Relaxed structures from a DFT study of the gas-phase reaction Hf(CH3)2Cp2 + Si(NH2)4 → Hf(NHSi(NH2)3)(CH3)Cp2 + CH4; second reactant: a molecular model of an amino group, surface modeled: silicon nitride

They can include metastable forms and fragments. Learned potentials proposed many of the starting structures.

A free molecule (11 C, 20 H, 1 Hf, 4 N and 1 Si atoms, singlet), relaxed in ωB97X-D3(BJ):
37
pbc="F F F"
Hf 0.443 0.614 0.331
C -1.479 1.778 0.67
H -2.278 1.133 1.073
H -1.366 2.618 1.379
H -1.843 2.208 -0.28
C 0.99 2.966 -0.449
H 0.219 3.73 -0.369
C 1.21 2.121 -1.561
H 0.627 2.118 -2.482
C 2.3 1.265 -1.254
H 2.714 0.491 -1.901
C 2.751 1.584 0.048
H 3.583 1.113 0.569
C 1.933 2.629 0.552
H 2.019 3.098 1.532
C -0.477 -1.019 2.014
H -1.499 -1.351 1.838
C -0.08 0.126 2.758
H -0.747 0.806 3.285
C 1.325 0.239 2.672
H 1.936 1.014 3.134
C 1.802 -0.831 1.863
H 2.842 -1.034 1.611
C 0.687 -1.617 1.481
H 0.717 -2.491 0.833
N -0.179 -0.565 -1.258
H 0.259 -0.355 -2.145
Si -1.351 -1.8 -1.48
N -1.052 -3.429 -1.009
H -1.184 -3.728 -0.057
H -0.389 -4.003 -1.504
N -2.695 -1.367 -0.488
H -2.933 -0.39 -0.407
H -3.521 -1.947 -0.494
N -1.53 -1.937 -3.197
H -2.104 -2.685 -3.558
H -1.652 -1.101 -3.75
